Relaxed structures: amorphous W45B33Mo22

A learned potential made each cell by melting and quenching, and DFT then relaxed it at 0 K.

A cell of the glass, with its volume free (B32Mo22W44), relaxed in r2SCAN:
98
Lattice="10.8036 0 0 0 10.8036 0 0 0 10.8036" pbc="T T T"
W 8.214 2.93 0.035
W 0.048 7.329 0.027
Mo 8.82 9.095 0.004
W 6.798 0.171 0.145
W 4.145 9.803 0.127
B 8.639 6.684 0.217
B 4.589 4.976 0.265
B 1.855 9.793 0.361
W 0.441 0.789 0.631
W 2.304 5.668 0.652
Mo 6.954 5.402 1.023
W 10.144 4.993 1.139
B 4.586 1.038 1.211
Mo 1.529 3.154 1.248
W 6.46 8.417 1.282
B 10.177 2.617 1.486
Mo 8.92 0.732 1.794
Mo 2.437 8.031 1.928
W 4.037 3.321 2.003
Mo 0.07 9.347 1.98
B 5.439 10.508 1.973
W 6.502 1.834 2.136
B 0.42 6.803 2.192
B 8.451 9.441 2.155
W 2.591 0.146 2.308
Mo 4.625 6.1 2.286
W 8.854 7.313 2.338
W 8.567 3.459 2.813
B 0.163 3.486 3.011
B 6.666 6.986 3.043
Mo 4.677 8.738 3.126
Mo 1.755 5.177 3.219
B 7.606 5.5 3.446
W 0.137 1.215 3.577
W 5.969 3.746 3.751
W 6.923 9.99 3.752
W 4.563 0.956 3.895
B 3.876 4.684 3.9
W 9.995 5.469 3.879
B 1.237 9.876 3.895
Mo 2.46 2.651 4.103
W 9.502 9.75 4.225
Mo 0.543 7.729 4.307
B 2.165 0.443 4.534
W 7.857 1.581 4.566
W 3.137 6.878 4.573
W 5.611 6.016 4.892
W 8.231 7.295 4.918
W 10.673 3.387 5.342
Mo 3.262 9.371 5.257
B 0.992 5.608 5.431
W 8.057 4.296 5.458
B 9.781 0.809 5.684
W 3.01 4.712 6.009
B 8.103 10.615 6.025
W 5.87 0.33 6.085
B 9.988 8.319 6.112
Mo 0.699 10.043 6.139
Mo 6.319 8.562 6.22
B 1.92 2.82 6.417
W 5.774 3.127 6.485
W 3.098 0.856 6.605
W 9.907 6.093 6.66
W 1.555 7.34 6.88
W 7.051 6.043 7.134
W 8.264 1.866 7.248
B 8.36 7.982 7.192
B 4.752 4.937 7.315
W 4.341 7.161 7.25
B 9.571 10.696 7.285
Mo 0.281 1.723 7.429
B 9.539 3.794 7.428
B 2.505 9.322 7.401
B 7.786 4.017 7.785
W 0.942 4.456 7.783
W 3.312 2.999 8.239
W 4.591 9.564 8.227
Mo 7.502 10.014 8.21
W 5.329 1.234 8.414
Mo 10.196 8.628 8.352
B 6.837 2.914 8.703
B 0.452 6.538 8.712
W 3.078 5.604 8.929
W 1.64 10.739 8.891
Mo 5.944 4.865 9.133
B 7.387 1.423 9.299
Mo 9.299 5.37 9.266
W 7.343 7.404 9.27
Mo 2.237 8.133 9.447
W 9.481 0.54 9.527
W 10.636 3.001 9.839
B 1.835 3.909 9.848
B 6.087 9.108 9.906
B 0.251 9.615 10.285
Mo 4.775 7.198 10.389
W 2.935 1.488 10.592
Mo 5.509 2.705 10.581
B 3.392 3.767 10.576

A cell of the glass, with its volume free (B34Mo22W46), relaxed in r2SCAN:
102
Lattice="10.9227 0 0 0 10.9227 0 0 0 10.9227" pbc="T T T"
Mo 3.01 8.705 0.037
W 8.982 10.311 0.079
W 6.051 9.727 0.225
W 0.353 1.942 0.404
B 6.948 3.271 0.359
W 3.264 3.219 0.72
B 5.276 2.439 0.859
B 0.769 8.923 0.892
B 1.695 10.59 0.889
Mo 7.864 7.631 1.018
Mo 3.987 0.126 1.222
B 9.331 1.393 1.36
B 1.307 7.181 1.412
W 7.026 1.33 1.477
Mo 0.85 4.603 1.615
W 8.85 3.636 1.836
W 3.507 6.261 1.799
W 5.814 4.209 1.993
B 7.732 5.638 2.043
B 6.024 6.426 2.039
W 10.726 10.699 2.194
W 5.105 8.444 2.433
W 7.896 9.853 2.351
W 1.983 1.388 2.494
B 10.612 2.207 2.52
B 5.714 10.623 2.518
W 10.255 8.233 2.586
W 2.198 9.008 2.582
W 4.765 1.802 3.093
Mo 2.92 3.904 3.268
B 6.999 2.688 3.437
W 9.8 5.866 3.499
W 7.376 7.441 3.635
W 8.838 1.301 3.689
W 1.563 6.542 3.735
B 0.239 1.315 3.965
W 4.785 5.896 4.03
B 3.446 7.832 4.065
Mo 3.858 10.326 4.114
W 7.492 4.796 4.189
Mo 0.009 3.596 4.346
W 6.506 10.033 4.53
W 9.146 9.747 4.742
W 0.904 10.179 4.661
B 10.522 7.891 4.787
W 2.507 1.728 5.045
Mo 5.224 3.54 5.02
B 3.144 6.684 5.425
Mo 8.099 2.706 5.641
B 9.264 5.001 5.565
Mo 5.208 7.898 5.641
Mo 2.357 4.464 5.667
B 6.331 5.941 5.754
B 7.919 0.415 5.928
Mo 5.478 1.145 5.898
Mo 8.376 7.172 6.015
W 10.34 1.187 6.111
W 0.266 6.275 6.134
B 4.799 9.946 6.123
B 3.456 0.127 6.261
W 2.623 8.759 6.322
B 1.301 2.59 6.736
Mo 4.463 5.251 7.03
B 2.413 6.488 6.988
Mo 10.387 8.931 6.955
Mo 10.397 3.91 7.077
Mo 6.986 9.568 7.084
W 7.408 4.549 7.17
B 5.589 3.188 7.3
W 1.47 0.121 7.366
W 3.494 2.308 7.551
B 9.073 2.371 7.927
W 6.962 1.484 7.983
W 6.42 6.759 8.05
W 1.895 4.597 8.236
W 4.322 10.352 8.227
W 9.483 6.281 8.267
W 9.282 0.057 8.39
W 3.782 7.57 8.449
Mo 1.117 7.548 8.568
W 0.446 2.097 8.778
B 8.877 4.035 8.755
B 2.366 9.405 8.774
B 6.454 10.344 9.042
B 10.037 8.435 9.091
B 5.68 8.716 9.054
B 4.082 5.513 9.243
Mo 7.892 8.341 9.39
B 2.696 2.821 9.533
W 5.651 3.993 9.495
W 2.619 0.617 9.896
W 0.504 9.997 9.909
W 5.246 1.305 9.99
B 7.334 0.493 10.088
W 8.639 2.28 10.237
Mo 10.412 4.561 10.201
B 1.497 3.735 10.345
Mo 7.854 5.319 10.49
Mo 2.212 5.937 10.497
W 5.384 7.013 10.695
B 4.25 5.067 10.905
W 10.38 7.207 10.882

A cell of the glass, with its volume free (B32Mo22W44), relaxed in r2SCAN:
98
Lattice="10.8122 0 0 0 10.8122 0 0 0 10.8122" pbc="T T T"
W 9.218 10.621 0.064
B 7.06 3.017 0.152
B 3.583 3.058 0.17
W 7.199 7.156 0.325
B 5.591 5.495 0.44
W 6.478 10.175 0.412
B 4.138 10.63 0.352
W 1.662 7.026 0.841
W 4.421 8.145 0.81
Mo 5.321 1.807 0.999
W 9.827 5.478 1.026
Mo 2.564 1.361 1.2
B 8.162 8.976 1.186
W 1.146 9.582 1.232
Mo 1.526 4.046 1.566
B 10.592 7.617 1.817
B 9.8 9.248 1.829
W 7.81 1.702 1.897
Mo 7.163 4.519 1.864
B 3.373 6.251 1.974
Mo 4.278 4.049 2.091
B 6.533 8.685 2.134
W 10.521 0.79 2.352
W 4.637 10.248 2.471
W 5.605 6.643 2.699
Mo 8.528 7.408 2.711
B 1.571 2.257 2.988
B 5.992 2.765 2.955
Mo 10.332 3.365 3.207
B 8.885 5.184 3.157
W 8.169 10.15 3.159
W 0.298 6.022 3.351
Mo 3.06 8.076 3.391
B 3.733 5.758 3.551
W 1.936 10.773 3.559
W 3.892 1.844 3.745
Mo 0.139 8.71 3.789
B 8.889 1.412 3.952
W 7.82 3.377 4.285
W 2.513 4.176 4.41
Mo 5.937 8.989 4.408
Mo 6.357 1.141 4.496
W 5.299 4.113 4.642
B 3.814 10.129 4.655
B 9.45 4.926 4.784
Mo 7.368 6.272 4.781
B 0.373 4.568 5.143
W 1.191 1.946 5.158
W 4.595 6.564 5.336
W 10.018 0.079 5.422
B 2.994 0.681 5.561
W 1.787 6.564 5.554
Mo 8.505 8.563 5.598
B 3.996 8.654 5.567
B 8.398 1.615 5.698
B 10.732 8.457 5.908
W 1.874 9.566 6.007
B 8.189 4.728 6.053
Mo 9.806 3.223 6.454
Mo 10.124 6.241 6.548
W 3.956 2.446 6.593
W 7.244 10.704 6.575
W 4.575 10.522 6.835
W 1.405 3.951 7.042
W 5.973 8.106 7.031
Mo 7.019 2.865 7.053
W 6.314 5.397 7.203
Mo 3.75 4.879 7.318
B 0.93 7.854 7.3
Mo 3.283 7.815 7.499
Mo 1.476 1.055 7.557
B 8.426 4.694 7.72
W 10.123 9.408 7.87
B 5.472 1.582 7.951
Mo 9.33 1.043 8.133
W 8.239 7.021 8.364
B 10.7 2.731 8.628
B 8.814 3.149 8.612
B 10.548 7.27 8.573
W 1.665 6.161 8.681
Mo 7.611 9.542 8.817
W 10.182 4.979 9.043
W 4.249 9.439 9.234
W 5.153 6.562 9.265
W 3.707 1.277 9.377
W 5.159 3.513 9.376
Mo 1.406 8.931 9.35
W 7.107 1.396 9.499
W 1.815 3.299 9.642
W 7.515 4.791 9.814
B 3.102 7.514 9.862
B 6.017 8.452 9.868
W 0.66 0.966 10.119
B 2.527 10.466 10.463
B 0.924 5.128 10.613
W 9.794 7.966 10.577
W 3.353 5.314 10.651
W 9.438 2.736 10.797

A cell of the glass, with its volume free (B34Mo22W46), relaxed in r2SCAN:
102
Lattice="10.9234 0 0 0 10.9234 0 0 0 10.9234" pbc="T T T"
B 6.928 8.037 0.024
W 10.53 1.103 0.143
B 3.091 9.215 0.132
Mo 0.748 9.363 0.053
B 8.808 10.605 0.232
Mo 4.033 5.006 0.347
W 6.401 3.441 0.429
W 9.092 8.338 0.533
W 1.363 4.039 0.727
Mo 0.234 6.688 0.781
B 5.907 1.282 0.921
B 9.976 4.691 0.87
Mo 3.853 2.459 1.075
B 2.405 6.133 1.218
W 4.767 7.625 1.345
Mo 4.346 10.527 1.306
B 9.15 6.19 1.431
W 6.917 10.039 1.414
B 9.926 10.165 1.427
B 1.359 1.927 1.491
B 6 5.52 1.482
B 2.198 10.277 1.476
Mo 8.218 1.523 1.86
W 2.225 8.218 2.047
B 2.652 0.894 2.097
Mo 7.982 4.491 2.25
B 10.762 8.7 2.156
B 3.02 4.415 2.311
W 7.335 7.277 2.296
Mo 10.506 2.941 2.428
W 0.418 0.166 2.726
B 3.563 6.119 2.653
W 5.096 3.899 3.035
W 1.272 5.611 3.091
B 7.226 0.311 3.418
W 4.985 1.042 3.409
Mo 8.849 9.547 3.442
W 2.34 2.593 3.521
W 9.795 6.807 3.453
W 5.624 9.207 3.606
Mo 2.758 10.394 3.82
B 8.825 3.23 3.881
Mo 5.543 6.299 3.918
W 3.194 7.646 4.414
Mo 0.599 8.424 4.402
W 9.227 1.108 4.605
W 6.913 2.408 4.621
Mo 3.109 4.965 4.81
B 10.729 10.404 4.833
B 4.374 2.689 4.854
W 10.663 4.29 4.891
W 7.983 5.151 4.908
B 3.426 1.149 5.277
B 1.111 6.268 5.291
W 7.461 7.771 5.385
W 6.917 10.591 5.429
W 1.016 1.311 5.464
B 5.238 7.981 5.469
W 5.401 4.249 6.039
W 4.151 9.921 6.037
B 4.497 6.467 6.085
B 10.117 2.292 6.32
Mo 9.205 9.484 6.319
W 2.813 3.035 6.518
B 7.454 3.578 6.517
W 10.102 6.849 6.47
B 0.549 3.247 6.641
W 5.259 1.439 6.695
B 10.168 0.558 6.82
Mo 0.884 9.892 6.83
W 2.31 7.511 6.869
W 8.256 1.58 7.317
W 1.344 5.126 7.329
W 9.406 4.149 7.446
W 7.179 5.816 7.407
Mo 5.094 7.98 7.741
Mo 2.728 0.793 7.774
W 6.79 10.33 8.034
B 4.524 3.021 8.09
Mo 4.113 5.313 8.115
B 4.622 10.465 8.166
W 0.287 1.953 8.443
B 9.261 6.224 8.412
W 6.72 3.481 8.659
W 7.944 8.015 8.699
W 10.832 7.927 8.808
Mo 2.748 9.401 8.789
Mo 9.581 10.349 8.966
B 0.869 10.737 9.1
W 2.632 3.13 9.387
Mo 0.002 5.159 9.521
B 2.267 5.189 9.54
W 4.88 1.239 9.655
B 4.772 3.578 9.759
W 5.825 6.298 9.869
W 7.464 1.047 10.096
Mo 2.693 7.202 10.1
W 5.268 9.201 10.06
W 9.21 3.128 10.192
B 7.618 9.656 10.178
W 8.357 5.746 10.355
W 2.215 0.767 10.627

A cell of the glass, with its volume free (B32Mo22W44), relaxed in r2SCAN:
98
Lattice="10.7913 0 0 0 10.7913 0 0 0 10.7913" pbc="T T T"
B 8.137 7.186 0.118
W 9.881 5.351 0.199
Mo 4.365 3.135 0.432
W 3.185 6.075 0.51
W 10.567 10.391 0.465
W 6.922 2.347 0.596
W 3.932 8.618 0.589
W 4.77 0.325 0.902
Mo 7.111 5.275 1.072
B 8.849 3.521 1.178
W 1.281 8.191 1.211
Mo 6.692 8.582 1.173
B 2.599 4.088 1.621
W 0.425 3.159 1.727
B 5.091 6.675 1.651
B 8.633 9.911 1.738
W 9.372 7.672 1.924
B 0.918 0.888 1.976
W 1.018 5.715 1.963
W 9.281 1.452 2.109
W 2.952 1.979 2.449
B 5.316 2.113 2.362
W 6.883 0.403 2.54
W 2.538 10.039 2.677
W 4.759 4.342 2.763
W 9.341 5.051 2.949
W 10.502 9.935 3.116
W 7.336 3.2 3.156
B 4.575 0.665 3.314
Mo 3.349 6.863 3.276
W 5.077 9.239 3.321
Mo 6.606 6.528 3.361
W 7.847 9.051 3.786
Mo 1.962 4.115 3.881
B 8.889 6.926 4.03
W 0.871 1.434 4.112
Mo 0.82 7.703 4.057
B 3.047 8.747 4.497
B 5.852 3.438 4.731
W 8.819 0.748 4.76
W 9.757 3.22 4.755
W 3.758 2.329 5.018
B 2.047 5.87 5.026
Mo 6.083 0.975 5.099
W 4.324 5.042 5.332
Mo 7.559 5.173 5.281
B 9.748 9.408 5.277
B 7.539 2.797 5.394
W 5.154 7.529 5.424
W 1.287 9.957 5.422
Mo 10.5 5.865 5.501
B 6.339 9.488 5.494
B 1.029 2.884 5.699
Mo 8.182 7.834 5.999
Mo 4.101 10.018 6.119
Mo 2.556 7.435 6.356
B 7.737 1.483 6.669
B 10.672 3.959 6.693
W 2.063 4.369 6.835
W 2.206 1.197 6.856
Mo 5.858 3.143 6.937
B 4.453 1.284 7.038
B 6.277 8.581 6.998
Mo 10.312 1.733 7.146
B 8.859 6.043 7.071
W 0.132 8.348 7.058
W 6.345 6.175 7.409
Mo 8.574 3.849 7.493
B 2.36 9.518 7.469
Mo 8.962 10.158 7.473
W 6.209 0.02 7.782
B 9.103 7.581 7.994
Mo 3.815 5.754 8.112
W 0.101 5.852 8.287
W 4.491 8.364 8.298
B 0.098 3.6 8.403
Mo 3.558 2.834 8.522
B 1.25 2.235 8.728
W 0.768 10.627 8.71
W 7.798 1.827 8.844
Mo 7.268 8.408 8.98
W 3.665 10.717 9.083
W 8.205 5.84 9.182
B 9.514 0.406 9.288
W 6.174 4.034 9.338
W 1.993 8.117 9.251
B 5.733 1.046 9.788
B 4.04 4.667 9.83
W 10.04 8.105 9.912
Mo 1.679 4.205 9.998
B 5.607 9.635 9.996
W 10.13 2.352 10.151
B 8.271 3.795 10.229
Mo 5.624 6.594 10.194
B 0.991 6.44 10.426
B 2.047 9.962 10.629
W 7.745 10.588 10.56
W 1.979 1.44 10.772

A cell of the glass, with its volume free (B34Mo22W46), relaxed in r2SCAN:
102
Lattice="10.898 0 0 0 10.898 0 0 0 10.898" pbc="T T T"
Mo 5.757 5.869 0.115
W 8.901 0.19 0.178
B 3.798 6.829 0.271
B 6.656 8.255 0.339
Mo 1.473 2.441 0.428
Mo 10.579 4.707 0.376
B 6.397 3.466 0.575
W 10.678 9.053 0.602
W 4.349 2.483 0.747
B 1.488 10.818 0.825
B 5.742 9.745 0.991
W 8.394 6.857 1.234
W 6.478 0.87 1.399
Mo 8.447 2.851 1.511
W 3.638 10.648 1.546
Mo 2.386 7.877 1.63
Mo 10.655 1.095 1.812
B 1.556 4.41 1.81
W 7.757 9.335 2.035
W 3.913 5.432 2.131
Mo 0.13 6.512 2.111
W 5.263 7.785 2.053
B 9.154 4.909 2.217
B 6.184 2.897 2.302
B 8.519 0.643 2.439
B 1.773 0.654 2.434
Mo 6.812 5.041 2.469
B 9.707 10.106 2.546
Mo 2.628 2.647 2.893
B 9.671 8.275 2.918
B 4.786 1.541 3.025
W 10.784 3.744 3.21
W 0.875 9.636 3.168
B 9.346 1.878 3.513
W 5.465 10.238 3.479
W 2.081 5.467 3.823
W 3.344 8.324 3.855
W 7.079 1.643 4.031
W 4.829 3.609 4.065
Mo 9.248 6.094 4.186
Mo 2.974 0.184 4.268
W 7.076 7.919 4.337
W 0.369 1.148 4.538
W 4.853 6.287 4.47
Mo 0.595 7.622 4.76
W 9.216 9.638 4.922
B 9.047 0.97 5.08
Mo 7.096 4.982 5.082
B 6.652 10.482 5.232
W 9.137 3.168 5.441
Mo 4.861 1.36 5.718
Mo 2.452 2.824 5.65
B 3.045 4.872 5.691
B 2.297 9.188 5.687
W 0.451 5.09 5.827
B 6.539 2.895 5.866
Mo 4.614 9.309 5.959
B 0.317 2.852 6.174
B 8.924 5.123 6.438
W 3.026 6.922 6.356
W 9.069 7.307 6.705
W 0.31 9.521 6.694
W 4.922 4.318 6.799
W 6.015 6.917 6.759
W 2.466 0.339 6.887
W 7.495 0.901 6.909
Mo 7.116 9.231 6.999
W 10.141 1.107 7.137
B 5.69 2.235 7.693
W 0.713 7.015 7.686
B 3.724 2.329 7.79
W 7.657 3.575 7.777
W 2.407 4.735 8.002
B 8.251 5.734 8.133
W 4.98 0.063 8.164
W 1.306 2.263 8.242
W 10.23 4.464 8.18
B 5.23 8.641 8.216
W 2.693 9.043 8.22
B 6.421 5.373 8.518
W 9.293 9.436 8.57
W 4.3 6.506 8.828
B 8.746 0.739 8.889
B 0.458 8.785 9.057
Mo 7.128 7.404 9.219
Mo 5.062 3.759 9.373
B 0.795 5.546 9.475
W 0.443 0.079 9.595
B 3.007 2.93 9.669
B 0.971 3.846 9.651
W 9.814 6.929 9.719
W 3.028 0.696 9.803
Mo 6.885 1.868 9.755
W 6.897 10.06 9.77
W 9.796 2.462 9.918
Mo 1.772 7.338 10.191
Mo 7.968 4.638 10.265
W 4.395 8.823 10.348
B 5.082 0.337 10.597
B 8.497 8.687 10.698
B 2.173 9.558 10.686
W 2.73 4.883 10.783
